Relaxed structures: GaAs0.4375Sb0.5625/In0.125Al0.875As on In0.125Al0.875As(001)

Each layer is strained to the substrate's lattice, and an alloy is one quasirandom cell.

A superlattice of the two layers (Al20As33Ga24In4Sb15), relaxed in r2SCAN:
96
Lattice="8.0865 0 0 0 8.0865 0 0 0 35.3689" pbc="T T T"
Ga 4.036 4.04 0.741
Ga 0.011 4.071 0.652
Ga 0.08 8.067 0.744
Ga 3.953 0.004 0.785
As 2 0.008 2.254
Sb 6.079 0.019 2.295
Sb 6.098 4.019 2.294
Sb 1.993 4.056 2.281
Ga 2.014 6.176 3.731
Ga 1.959 1.935 3.769
Ga 6.173 2.018 3.943
Ga 6.065 6.062 3.859
As 0.082 2.002 5.337
Sb 4.004 2.008 5.376
Sb 0.047 6.08 5.383
Sb 3.989 6.081 5.387
Ga 0.106 3.928 6.845
Ga 0.09 0.113 6.867
Ga 3.944 0.005 6.994
Ga 3.927 4.041 6.974
As 1.975 0.035 8.406
Sb 6.101 0.041 8.409
As 1.974 4.01 8.412
Sb 6.099 4.012 8.413
Ga 1.934 6.071 9.763
Ga 2.005 2.018 9.86
Ga 6.194 6.086 9.956
Ga 6.068 2.009 10.054
As 3.984 1.985 11.33
As 0.049 2.012 11.354
As 0.078 6.092 11.355
Sb 4.007 6.091 11.35
Ga 0.036 4.049 12.707
Ga 0.097 0.016 12.795
Ga 4.024 3.92 12.763
Ga 3.933 0.117 12.895
Sb 2.017 4.012 14.341
Sb 6.082 4.001 14.305
Sb 6.09 0.05 14.351
As 1.982 0.079 14.358
Ga 2.045 6.175 15.739
Ga 1.939 1.966 15.932
Ga 6.016 6.053 15.857
Ga 6.174 2.044 16.004
Sb 0.033 5.985 17.324
As 0.033 2.095 17.448
Sb 3.985 6.09 17.442
Sb 4.036 2.002 17.487
In 0.019 0.033 19.009
Al 0.048 3.983 18.987
Al 3.996 4.061 19.077
Al 4.019 8.07 19.126
As 6.089 4.136 20.359
As 1.997 4.026 20.508
As 5.997 7.99 20.504
As 2.084 0.004 20.599
In 6.053 2.056 21.93
Al 2.013 6.042 21.938
Al 6.073 6.029 21.919
Al 2.027 2.032 21.959
As 4.047 6.042 23.325
As 8.081 6.054 23.343
As 0.086 2.021 23.427
As 3.949 2.027 23.438
Al 0.011 4.054 24.777
Al 4.03 4.059 24.763
Al 0.007 8.065 24.773
Al 4.032 8.056 24.76
As 6.049 4.04 26.14
As 2.035 4.051 26.159
As 2.023 8.071 26.178
As 6.059 8.08 26.16
Al 6.045 6.047 27.549
Al 2.037 2.034 27.554
Al 6.046 2.031 27.552
Al 2.036 6.047 27.552
As 8.085 2.116 28.908
As 0.005 5.962 28.881
As 4.043 2.023 28.988
As 4.03 6.059 28.965
Al 0.009 4.058 30.391
Al 4.035 4.055 30.386
In 0.025 8.067 30.386
Al 4.023 8.071 30.37
As 2.026 4.047 31.816
As 6.062 4.141 31.762
As 5.96 7.98 31.811
As 2.132 8.084 31.906
Al 2.04 2.041 33.248
In 6.047 2.018 33.27
Al 2.052 6.046 33.261
Al 6.036 6.063 33.28
As 0.011 6.09 34.628
As 0.107 2.004 34.719
As 4.034 6.062 34.716
As 3.934 2.022 34.763
